Relaxed point defects in PbSc2Te4 (R-3m)

Each is one defect in a periodic cell, named by the atoms that it adds and removes. Nearby atoms may have rearranged, and its site needn't be the most stable one. Unless it was free, the lattice is the bulk crystal's, which may come from another functional.

Te in place of one Sc atom (Pb7Sc13Te29, charge -2, atomic moments summing to 0.6 μB), loosely relaxed in r2SCAN+rVV10:
49
Lattice="-10.6064 3.6742 0 -2.1213 11.0225 0 0 -4.8989 -14.0657" pbc="T T T"
Pb -6.273 -1.158 -14.016
Pb -2.114 -1.175 -14.029
Pb -4.233 2.384 -14.026
Pb -8.591 2.502 -14.046
Pb -2.12 6.013 -14.024
Te -8.495 0.039 -12.058
Te -6.37 3.696 -12.074
Te -8.495 7.314 -12.104
Te -4.258 7.35 -12.079
Te -4.261 -0.009 -11.994
Te -10.603 3.679 -12.022
Te -2.107 3.683 -12.031
Sc -4.248 4.902 -10.276
Sc -6.452 8.512 -10.273
Sc -10.575 8.667 -10.272
Sc -10.626 1.21 -10.23
Sc -6.428 1.271 -10.222
Sc -8.448 4.928 -10.221
Te -1.985 1.165 -8.917
Te -2.107 6.099 -8.777
Te -8.57 2.47 -8.737
Te -6.327 6.054 -8.735
Te -8.459 9.855 -8.745
Te -2.235 -1.683 -8.599
Te -4.558 2.632 -8.611
Te -10.211 6.438 -8.605
Te -4.243 -0.005 -5.379
Te -10.606 3.678 -5.416
Te -6.398 3.673 -5.38
Te -2.13 3.672 -5.415
Te -4.217 7.329 -5.355
Te -8.44 7.353 -5.359
Te -10.6 11 -5.418
Sc -6.386 1.215 -3.922
Sc -2.114 1.227 -3.928
Sc -8.507 4.896 -3.895
Sc -4.27 4.876 -3.926
Sc -10.613 8.535 -3.937
Sc -6.336 8.564 -3.891
Sc -2.078 8.581 -3.931
Te -8.486 2.439 -2.105
Te -4.243 2.446 -2.106
Te -10.625 6.137 -2.118
Te -6.351 6.107 -2.116
Te -2.128 6.114 -2.119
Te -8.489 9.798 -2.11
Te -4.21 9.78 -2.098
Pb -6.345 11.033 -0.089
Pb -10.666 10.989 -0.001

Sc in place of one Te atom (Pb7Sc15Te27, charge +1), loosely relaxed in r2SCAN+rVV10:
49
Lattice="-10.6064 3.6742 0 -2.1213 11.0225 0 0 -4.8989 -14.0657" pbc="T T T"
Pb -6.404 -1.312 -13.889
Pb -2.12 6.039 -13.92
Pb -8.568 2.432 -13.828
Pb -6.282 6.093 -13.776
Te -4.236 -0.086 -12.081
Te -10.676 3.638 -11.97
Te -2.098 3.594 -11.962
Te -8.466 7.269 -11.975
Te -8.505 -0.034 -11.924
Te -6.321 3.595 -11.928
Te -4.179 7.341 -11.946
Sc -8.475 4.794 -10.166
Sc -6.357 8.47 -10.16
Sc -10.622 1.161 -10.087
Sc -6.28 1.167 -10.126
Sc -2.134 1.189 -10.12
Sc -4.213 4.885 -10.146
Sc -10.598 8.543 -10.126
Te -8.476 2.368 -8.663
Te -10.597 6.099 -8.721
Te -6.36 6.054 -8.67
Te -8.45 9.737 -8.676
Te -2.146 -1.279 -8.649
Te -4.213 2.413 -8.623
Te -2.096 6.054 -8.605
Te -10.777 4.41 -5.601
Te -6.486 3.557 -5.449
Te -8.255 7.376 -5.435
Te -4.172 0.017 -5.325
Te -10.708 10.857 -5.214
Te -4.14 7.212 -5.141
Sc -2.133 9.248 -4.642
Te -2.12 4.116 -4.405
Sc -6.391 1.152 -3.875
Sc -8.501 4.941 -3.93
Sc -6.287 8.624 -3.804
Sc -4.748 4.727 -3.658
Sc -10.097 8.428 -3.67
Sc -2.217 1.247 -3.644
Sc -2.07 6.877 -2.971
Te -10.851 13.235 -2.304
Te -4 9.66 -2.23
Te -4.468 2.28 -1.979
Te -10.41 5.956 -1.995
Te -6.474 6.126 -1.936
Te -8.329 9.801 -1.938
Pb -2.143 4.429 -1.014
Pb -4.053 7.084 -0.15
Pb -10.795 10.722 -0.163

Sc in place of one Te atom (Pb7Sc15Te27, charge +3), relaxed in r2SCAN+rVV10:
49
Lattice="-10.6064 3.6742 0 -2.1213 11.0225 0 0 -4.8989 -14.0657" pbc="T T T"
Pb -2.108 -1.216 -14.038
Pb -4.235 2.431 -14.029
Pb -6.35 6.123 -14.033
Te -8.507 -0.014 -12.009
Te -4.257 -0.001 -11.998
Te -10.606 3.675 -12.003
Te -6.394 3.691 -12
Te -2.106 3.689 -11.973
Te -8.491 7.346 -11.998
Te -4.232 7.326 -11.975
Sc -10.595 1.26 -10.245
Sc -4.283 4.87 -10.233
Sc -10.564 8.57 -10.237
Sc -6.37 1.224 -10.136
Sc -2.109 1.219 -10.128
Sc -8.488 4.905 -10.103
Sc -6.371 8.563 -10.133
Te -2.095 -1.279 -8.685
Te -8.533 2.402 -8.67
Te -4.223 2.492 -8.68
Te -6.314 6.105 -8.663
Te -10.625 6.191 -8.665
Te -8.539 9.799 -8.668
Sc -2.106 6.106 -6.987
Te -4.243 0.002 -5.453
Te -2.124 3.707 -5.468
Te -4.196 7.327 -5.485
Te -10.645 10.996 -5.457
Te -10.597 3.653 -5.42
Te -6.356 3.674 -5.426
Te -8.493 7.345 -5.421
Sc -2.117 1.131 -3.935
Sc -6.295 1.269 -3.938
Sc -8.488 4.897 -3.933
Sc -4.307 4.869 -3.856
Sc -6.434 8.603 -3.942
Sc -10.554 8.528 -3.85
Sc -2.123 8.627 -3.849
Te -8.469 2.424 -2.117
Te -4.224 2.44 -2.13
Te -10.626 6.105 -2.115
Te -2.126 6.107 -2.08
Te -6.342 6.152 -2.114
Te -8.48 9.803 -2.123
Te -4.278 9.776 -2.133
Pb -6.341 3.682 -0.012
Pb -8.514 7.35 -0.018
Pb -10.618 11.037 -0.012
Pb -2.13 10.991 -0.016

Sc in place of one Te atom (Pb7Sc15Te27, charge +5), relaxed in r2SCAN+rVV10:
49
Lattice="-10.6064 3.6742 0 -2.1213 11.0225 0 0 -4.8989 -14.0657" pbc="T T T"
Pb -2.127 -1.213 -14.039
Pb -4.215 2.395 -14.024
Te -6.511 3.603 -12.079
Te -10.596 3.833 -12.077
Te -8.366 7.274 -12.081
Te -4.251 -0.01 -11.984
Te -8.566 -0.039 -11.913
Te -2.116 3.753 -11.897
Te -4.174 7.301 -11.891
Sc -10.604 1.586 -10.409
Sc -4.56 4.707 -10.402
Sc -10.284 8.425 -10.415
Sc -6.4 1.174 -10.136
Sc -2.139 1.274 -10.137
Sc -8.489 4.901 -10.075
Sc -6.307 8.562 -10.133
Te -2.064 -1.234 -8.685
Te -8.56 2.397 -8.663
Te -4.269 2.496 -8.684
Te -6.291 6.083 -8.66
Te -10.624 6.23 -8.674
Te -8.526 9.757 -8.67
Sc -2.105 6.101 -6.574
Te -4.256 -0.01 -5.462
Te -10.601 3.647 -5.429
Te -2.12 3.646 -5.418
Te -6.337 3.671 -5.437
Te -4.244 7.35 -5.439
Te -8.499 7.365 -5.432
Te -10.578 11.017 -5.425
Sc -8.482 4.91 -3.968
Sc -2.136 1.072 -3.928
Sc -6.256 1.296 -3.916
Sc -6.477 8.621 -3.918
Sc -4.346 4.848 -3.81
Sc -10.523 8.509 -3.805
Sc -2.098 8.657 -3.832
Te -4.227 2.438 -2.092
Te -8.453 2.468 -2.145
Te -10.658 6.078 -2.147
Te -2.119 6.097 -2.066
Te -6.344 6.164 -2.105
Te -4.246 9.745 -2.136
Te -8.486 9.818 -2.074
Pb -8.604 7.294 -0.113
Pb -10.653 11.141 -0.077
Pb -6.349 3.713 0
Pb -6.256 10.969 -0.02
Pb -2.126 10.995 -0.029

Sc in place of one Te atom (Pb7Sc15Te27, charge -1), loosely relaxed in r2SCAN+rVV10:
49
Lattice="-10.6064 3.6742 0 -2.1213 11.0225 0 0 -4.8989 -14.0657" pbc="T T T"
Pb -2.155 6.028 -13.973
Pb -6.344 -1.337 -13.922
Pb -8.587 2.452 -13.854
Pb -6.256 6.018 -13.843
Te -8.496 -0.054 -11.961
Te -4.269 -0.045 -12.003
Te -2.133 3.644 -11.918
Te -10.648 3.663 -11.9
Te -8.382 7.272 -11.938
Te -4.201 7.356 -11.941
Te -6.423 3.63 -11.838
Sc -10.629 1.197 -10.12
Sc -6.303 1.177 -10.12
Sc -2.161 1.175 -10.123
Sc -8.5 4.814 -10.093
Sc -4.253 4.925 -10.125
Sc -6.347 8.505 -10.146
Sc -10.597 8.564 -10.143
Te -10.649 6.138 -8.708
Te -8.473 9.745 -8.662
Te -2.131 -1.263 -8.618
Te -8.498 2.353 -8.619
Te -4.235 2.432 -8.621
Te -6.366 6.093 -8.615
Te -2.1 6.08 -8.628
Te -10.707 4.339 -5.617
Te -6.463 3.539 -5.372
Te -8.329 7.371 -5.368
Te -4.19 -0.026 -5.322
Te -4.146 7.168 -5.168
Te -10.667 10.814 -5.176
Te -2.118 3.938 -4.899
Sc -12.66 12.85 -4.661
Sc -8.483 4.926 -3.859
Sc -6.337 1.128 -3.826
Sc -2.165 1.265 -3.75
Sc -6.31 8.563 -3.796
Sc -4.567 4.679 -3.664
Sc -10.281 8.379 -3.645
Sc -2.129 6.927 -2.938
Te -3.928 9.58 -2.306
Te -8.67 2.239 -2.239
Te -4.343 2.26 -1.967
Te -10.514 5.963 -1.99
Te -6.465 6.074 -1.971
Te -8.337 9.756 -1.95
Pb -2.157 4.653 -1.062
Pb -3.995 7.19 -0.11
Pb -10.885 10.821 -0.121

Sc in place of one Te atom (Pb7Sc15Te27, charge -3, atomic moments summing to 1.3 μB), loosely relaxed in r2SCAN+rVV10:
49
Lattice="-10.6064 3.6742 0 -2.1213 11.0225 0 0 -4.8989 -14.0657" pbc="T T T"
Pb -6.29 -1.188 -13.908
Pb -8.608 2.506 -13.89
Pb -2.102 6.004 -13.923
Pb -6.337 6.121 -13.796
Te -4.187 0.03 -11.992
Te -6.345 3.632 -11.956
Te -10.655 3.73 -11.951
Te -8.529 7.349 -11.977
Te -4.191 7.39 -11.969
Te -8.478 -0.003 -11.95
Te -2.107 3.635 -11.945
Sc -6.27 1.223 -10.164
Sc -10.624 1.296 -10.158
Sc -8.472 4.862 -10.203
Sc -4.187 4.941 -10.202
Sc -6.391 8.548 -10.218
Sc -2.118 1.226 -10.123
Sc -10.649 8.54 -10.139
Te -2.156 -1.239 -8.659
Te -8.462 2.42 -8.698
Te -10.601 6.124 -8.66
Te -6.349 6.117 -8.711
Te -8.488 9.794 -8.7
Te -4.218 2.481 -8.645
Te -2.118 6.155 -8.648
Te -6.437 3.542 -5.457
Te -10.676 3.866 -5.478
Te -4.22 0.005 -5.351
Te -8.321 7.375 -5.436
Te -10.731 10.913 -5.064
Te -2.122 3.858 -5.017
Te -4.114 7.27 -5.018
Sc -8.487 4.912 -3.967
Sc -6.367 1.189 -3.856
Sc -2.158 1.246 -3.81
Sc -6.333 8.596 -3.821
Sc -2.09 9.027 -3.768
Sc -4.641 4.66 -3.63
Sc -10.208 8.37 -3.629
Sc -2.152 6.144 -3.167
Te -8.389 2.598 -2.06
Te -4.376 2.262 -2.004
Te -10.489 5.944 -2.05
Te -6.548 6.121 -2.01
Te -8.276 9.757 -1.986
Te -4.246 9.94 -2.003
Pb -2.105 4.203 -0.776
Pb -11.111 10.776 -0.724
Pb -3.847 7.015 -0.541

Sc in place of one Te atom (Pb7Sc15Te27, charge +4, atomic moments summing to 0.4 μB), relaxed in r2SCAN+rVV10:
49
Lattice="-10.6064 3.6742 0 -2.1213 11.0225 0 0 -4.8989 -14.0657" pbc="T T T"
Pb -6.299 6.096 -14.064
Pb -2.119 -1.216 -14.039
Pb -4.222 2.414 -14.023
Te -8.537 -0.03 -11.959
Te -4.254 -0.008 -11.994
Te -6.446 3.649 -12.039
Te -10.601 3.747 -12.038
Te -8.431 7.308 -12.039
Te -2.114 3.721 -11.934
Te -4.204 7.31 -11.931
Sc -10.598 1.44 -10.326
Sc -4.439 4.777 -10.311
Sc -10.405 8.479 -10.328
Sc -6.387 1.193 -10.141
Sc -2.123 1.247 -10.136
Sc -8.489 4.898 -10.095
Sc -6.333 8.557 -10.136
Te -2.082 -1.253 -8.683
Te -8.542 2.401 -8.663
Te -4.248 2.482 -8.68
Te -6.313 6.094 -8.658
Te -10.62 6.197 -8.666
Te -8.526 9.773 -8.67
Sc -2.107 6.112 -6.816
Te -4.25 -0.003 -5.452
Te -4.221 7.338 -5.462
Te -10.598 3.655 -5.42
Te -6.348 3.677 -5.428
Te -2.122 3.687 -5.445
Te -8.495 7.358 -5.421
Te -10.614 11.009 -5.441
Sc -2.128 1.108 -3.932
Sc -6.279 1.286 -3.928
Sc -8.484 4.908 -3.944
Sc -6.452 8.612 -3.927
Sc -4.32 4.864 -3.837
Sc -10.545 8.527 -3.832
Sc -2.114 8.638 -3.846
Te -8.465 2.444 -2.128
Te -4.226 2.442 -2.11
Te -10.641 6.097 -2.128
Te -2.122 6.103 -2.071
Te -6.34 6.159 -2.105
Te -8.483 9.812 -2.094
Te -4.26 9.766 -2.13
Pb -8.561 7.319 -0.069
Pb -6.347 3.698 -0.006
Pb -2.129 10.994 -0.024
Pb -10.635 11.094 -0.045

Sc in place of one Te atom (Pb7Sc15Te27, charge -2, atomic moments summing to 1.8 μB), relaxed in r2SCAN+rVV10:
49
Lattice="-10.6064 3.6742 0 -2.1213 11.0225 0 0 -4.8989 -14.0657" pbc="T T T"
Pb -4.024 2.168 -14.038
Pb -6.212 -1.319 -13.867
Pb -8.597 2.402 -13.93
Pb -6.36 6.036 -13.852
Pb -2.155 6.101 -13.899
Te -8.447 -0.086 -11.881
Te -4.268 7.313 -11.898
Te -4.179 -0.092 -11.8
Te -10.621 3.643 -11.842
Te -6.427 3.578 -11.819
Te -2.112 3.636 -11.831
Te -8.494 7.285 -11.825
Sc -10.615 1.171 -10.181
Sc -6.257 1.119 -10.067
Sc -8.524 4.82 -10.054
Sc -4.325 4.876 -10.107
Sc -6.398 8.448 -10.055
Sc -2.088 1.213 -10.042
Sc -10.556 8.492 -10.035
Te -4.227 2.414 -8.558
Te -2.137 6.052 -8.56
Te -2.105 -1.312 -8.537
Te -8.479 2.33 -8.531
Te -6.379 6.039 -8.522
Te -10.6 6.07 -8.508
Te -8.472 9.719 -8.524
Sc -2.111 8.468 -6.867
Te -2.129 3.534 -5.251
Te -6.404 3.569 -5.263
Te -8.454 7.232 -5.256
Te -4.243 -0.112 -5.24
Te -10.584 3.551 -5.215
Te -4.189 7.233 -5.156
Te -10.612 10.932 -5.142
Sc -2.16 1.111 -3.729
Sc -6.272 1.211 -3.697
Sc -4.275 4.692 -3.716
Sc -8.461 4.829 -3.682
Sc -10.585 8.38 -3.73
Sc -6.416 8.481 -3.715
Sc -2.087 8.475 -3.525
Te -8.448 9.717 -1.952
Te -4.182 2.333 -1.893
Te -8.432 2.401 -1.852
Pb -2.13 5.686 -1.878
Te -10.651 6.01 -1.928
Te -6.392 6.038 -1.914
Te -4.256 9.701 -1.873
Pb -10.841 10.802 -0.035

Sc in place of one Te atom (Pb7Sc15Te27, charge -4, atomic moments summing to 2 μB), relaxed in r2SCAN+rVV10:
49
Lattice="-10.6064 3.6742 0 -2.1213 11.0225 0 0 -4.8989 -14.0657" pbc="T T T"
Pb -6.259 -1.157 -13.928
Pb -8.629 2.506 -13.921
Pb -2.098 5.96 -13.941
Pb -6.358 6.128 -13.802
Te -8.486 -0.011 -11.957
Te -4.178 0.02 -11.965
Te -6.346 3.626 -11.967
Te -8.529 7.367 -11.963
Te -4.187 7.383 -11.972
Te -2.104 3.613 -11.917
Te -10.647 3.726 -11.923
Sc -6.267 1.211 -10.177
Sc -10.62 1.289 -10.158
Sc -8.461 4.858 -10.204
Sc -4.19 4.932 -10.209
Sc -6.387 8.563 -10.217
Sc -2.118 1.216 -10.109
Sc -10.653 8.53 -10.135
Te -8.455 2.412 -8.701
Te -6.344 6.117 -8.714
Te -8.493 9.794 -8.694
Te -2.146 -1.251 -8.646
Te -4.226 2.475 -8.645
Te -10.593 6.113 -8.648
Te -2.122 6.149 -8.645
Te -6.435 3.554 -5.457
Te -10.678 3.802 -5.456
Te -8.341 7.369 -5.454
Te -4.244 -0.001 -5.359
Te -2.118 3.848 -5.025
Te -4.106 7.278 -5.03
Te -10.735 10.938 -5.033
Sc -8.497 4.915 -3.987
Sc -6.369 1.204 -3.857
Sc -2.157 1.252 -3.848
Sc -6.345 8.577 -3.842
Sc -2.124 8.994 -3.66
Sc -4.607 4.702 -3.648
Sc -10.252 8.362 -3.619
Sc -2.112 6.136 -3.132
Te -8.371 2.635 -2.054
Te -4.374 2.28 -2.007
Te -10.507 5.92 -2.044
Te -6.576 6.121 -2.024
Te -8.274 9.757 -1.988
Te -4.303 9.995 -2.009
Pb -2.077 4.222 -0.727
Pb -3.79 7.05 -0.692
Pb -11.089 10.809 -0.703

Pb in place of one Te atom (Pb8Sc14Te27, charge -2), relaxed in r2SCAN+rVV10:
49
Lattice="-10.6064 3.6742 0 -2.1213 11.0225 0 0 -4.8989 -14.0657" pbc="T T T"
Pb -6.349 -1.247 -14.049
Pb -8.467 2.471 -14.038
Pb -6.368 6.128 -14.007
Pb -2.147 6.118 -14.037
Te -8.48 -0.001 -12
Te -4.233 0.008 -11.996
Te -10.609 3.688 -11.981
Te -6.381 3.687 -11.958
Te -2.099 3.667 -11.974
Te -4.233 7.33 -11.965
Te -8.467 7.37 -11.962
Sc -10.614 1.222 -10.173
Sc -6.337 1.249 -10.173
Sc -2.109 1.223 -10.152
Sc -8.458 4.897 -10.165
Sc -4.233 4.918 -10.176
Sc -10.583 8.56 -10.153
Sc -6.364 8.561 -10.176
Te -2.117 -1.234 -8.688
Te -8.489 2.433 -8.702
Te -4.233 2.454 -8.687
Te -10.601 6.121 -8.678
Te -6.351 6.126 -8.675
Te -2.106 6.122 -8.689
Te -8.471 9.82 -8.697
Te -4.239 -0.001 -5.373
Te -10.608 3.673 -5.39
Te -6.363 3.672 -5.386
Te -8.481 7.357 -5.386
Te -2.125 3.673 -5.342
Te -4.25 7.348 -5.348
Te -10.601 11.019 -5.348
Sc -6.366 1.243 -3.915
Sc -2.107 1.211 -3.912
Sc -8.491 4.903 -3.926
Sc -4.257 4.893 -3.854
Sc -10.605 8.564 -3.852
Sc -6.387 8.564 -3.909
Sc -2.132 8.577 -3.863
Te -4.272 2.412 -2.061
Te -8.464 2.491 -2.074
Te -10.568 6.072 -2.075
Te -6.41 6.114 -2.059
Pb -2.119 6.121 -2.138
Te -8.433 9.784 -2.069
Te -4.258 9.85 -2.072
Pb -2.108 3.873 -0.174
Pb -4.056 7.247 -0.167
Pb -10.774 10.935 -0.166

Pb in place of one Sc atom (Pb8Sc13Te28, charge -1), loosely relaxed in r2SCAN+rVV10:
49
Lattice="-10.6064 3.6742 0 -2.1213 11.0225 0 0 -4.8989 -14.0657" pbc="T T T"
Pb -8.503 2.461 -14.063
Pb -2.118 6.104 -14.061
Pb -6.352 -1.222 -14.042
Pb -2.12 -1.192 -14.04
Pb -4.226 2.417 -14.045
Pb -10.643 6.102 -14.034
Te -2.111 3.744 -12.057
Te -8.488 0.014 -12.013
Te -4.295 -0.029 -12.042
Te -10.545 3.635 -12.045
Te -6.351 3.69 -12.028
Te -8.484 7.32 -12.031
Te -4.259 7.354 -12.032
Sc -10.613 1.194 -10.168
Sc -6.391 1.254 -10.173
Sc -8.46 4.915 -10.162
Sc -4.254 4.892 -10.184
Sc -10.561 8.595 -10.178
Sc -6.362 8.551 -10.179
Pb -2.104 1.213 -9.886
Te -8.534 2.458 -8.705
Te -6.343 6.115 -8.698
Te -2.105 6.076 -8.721
Te -8.455 9.838 -8.712
Te -2.136 -1.474 -8.575
Te -4.446 2.561 -8.587
Te -10.39 6.262 -8.588
Te -4.246 -0.003 -5.372
Te -10.618 3.679 -5.398
Te -6.383 3.679 -5.371
Te -2.127 3.672 -5.392
Te -4.237 7.333 -5.361
Te -8.463 7.352 -5.372
Te -10.609 11.017 -5.401
Sc -6.383 1.222 -3.916
Sc -2.127 1.228 -3.913
Sc -8.508 4.901 -3.909
Sc -4.258 4.885 -3.915
Sc -10.611 8.56 -3.929
Sc -6.36 8.567 -3.898
Sc -2.117 8.58 -3.924
Te -8.502 2.436 -2.098
Te -4.248 2.446 -2.08
Te -10.615 6.142 -2.099
Te -6.36 6.095 -2.096
Te -2.122 6.122 -2.094
Te -8.487 9.797 -2.093
Te -4.234 9.794 -2.081
Pb -6.365 11.025 -0.043

One Pb vacancy (Pb15Sc32Te64, charge -2), relaxed in r2SCAN+rVV10:
111
Lattice="-16.9703 0 0 -8.4852 -14.6967 0 -8.4852 4.8989 14.0657" pbc="T T T"
Pb -21.35 -14.693 0.001
Pb -10.543 -11.14 0.005
Pb -19.112 -11.031 0.005
Pb -14.831 -11.034 0.005
Pb -16.97 -7.327 0.004
Pb -12.728 -7.348 0.001
Pb -4.243 -7.348 0.001
Pb -19.021 -3.559 0.005
Pb -8.485 0.001 0
Pb -4.106 -0.003 -0.001
Te -19.099 -13.484 2.041
Te -14.838 -13.488 2.041
Te -21.226 -9.806 2.042
Te -16.971 -9.804 2.034
Te -12.716 -9.806 2.04
Te -19.094 -6.118 2.041
Te -14.847 -6.116 2.039
Te -23.368 -13.491 2.08
Te -10.567 -13.497 2.075
Te -8.486 -9.802 2.06
Te -10.607 -6.127 2.055
Te -6.366 -6.129 2.055
Te -12.728 -2.451 2.058
Te -8.484 -2.455 2.054
Te -4.242 -2.456 2.059
Te -16.967 -2.405 2.073
Sc -25.452 -12.265 3.904
Sc -21.261 -12.273 3.868
Sc -12.668 -12.279 3.864
Sc -16.965 -12.247 3.883
Sc -23.326 -8.584 3.903
Sc -19.093 -8.57 3.884
Sc -14.845 -8.567 3.884
Sc -10.613 -8.583 3.903
Sc -21.194 -4.895 3.902
Sc -12.743 -4.891 3.901
Sc -8.483 -4.894 3.901
Sc -16.967 -4.831 3.864
Sc -19.064 -1.21 3.9
Sc -14.865 -1.205 3.903
Sc -10.611 -1.205 3.901
Sc -6.349 -1.208 3.902
Te -19.103 -11.029 5.331
Te -14.828 -11.029 5.326
Te -16.969 -7.327 5.325
Te -27.571 -11.02 5.379
Te -23.338 -11.019 5.38
Te -25.456 -7.35 5.362
Te -21.211 -7.347 5.366
Te -12.729 -7.345 5.366
Te -23.329 -3.671 5.362
Te -19.091 -3.669 5.378
Te -14.847 -3.666 5.379
Te -10.609 -3.668 5.36
Te -21.206 -0.005 5.379
Te -16.969 0.003 5.41
Te -12.726 -0.002 5.38
Te -8.482 0.003 5.366
Te -25.46 -9.8 8.701
Te -21.215 -9.795 8.688
Te -16.973 -9.8 8.656
Te -12.735 -9.792 8.687
Te -23.332 -6.129 8.706
Te -19.095 -6.131 8.688
Te -14.85 -6.127 8.689
Te -10.612 -6.126 8.705
Te -21.212 -2.453 8.701
Te -16.971 -2.47 8.743
Te -12.731 -2.449 8.7
Te -8.486 -2.447 8.704
Te -19.112 1.232 8.74
Te -14.838 1.233 8.737
Te -10.603 1.222 8.687
Te -6.37 1.224 8.687
Sc -27.593 -8.589 10.164
Sc -23.33 -8.592 10.166
Sc -19.075 -8.592 10.165
Sc -14.877 -8.588 10.166
Sc -16.975 -4.966 10.204
Sc -25.459 -4.903 10.165
Sc -21.199 -4.906 10.165
Sc -12.748 -4.901 10.164
Sc -23.329 -1.213 10.164
Sc -19.097 -1.23 10.184
Sc -14.848 -1.227 10.183
Sc -10.616 -1.213 10.164
Sc -21.273 2.482 10.201
Sc -16.976 2.45 10.184
Sc -12.679 2.476 10.2
Sc -8.488 2.468 10.163
Te -16.973 -7.392 11.995
Te -29.7 -7.34 12.008
Te -25.457 -7.341 12.013
Te -21.214 -7.346 12.01
Te -27.575 -3.668 12.012
Te -23.335 -3.669 12.012
Te -19.096 -3.682 12.028
Te -14.847 -3.68 12.026
Te -25.455 0.005 12.007
Te -21.226 0.009 12.027
Te -16.971 0.008 12.032
Te -12.715 0.009 12.026
Te -23.373 3.7 11.992
Te -19.103 3.691 12.026
Te -14.841 3.687 12.026
Te -10.571 3.695 11.987
Pb -14.921 -6.238 14.064
Pb -16.972 -2.47 14.062
Pb -19.111 1.238 14.062
Pb -14.829 1.235 14.062
Pb -23.399 1.343 14.063
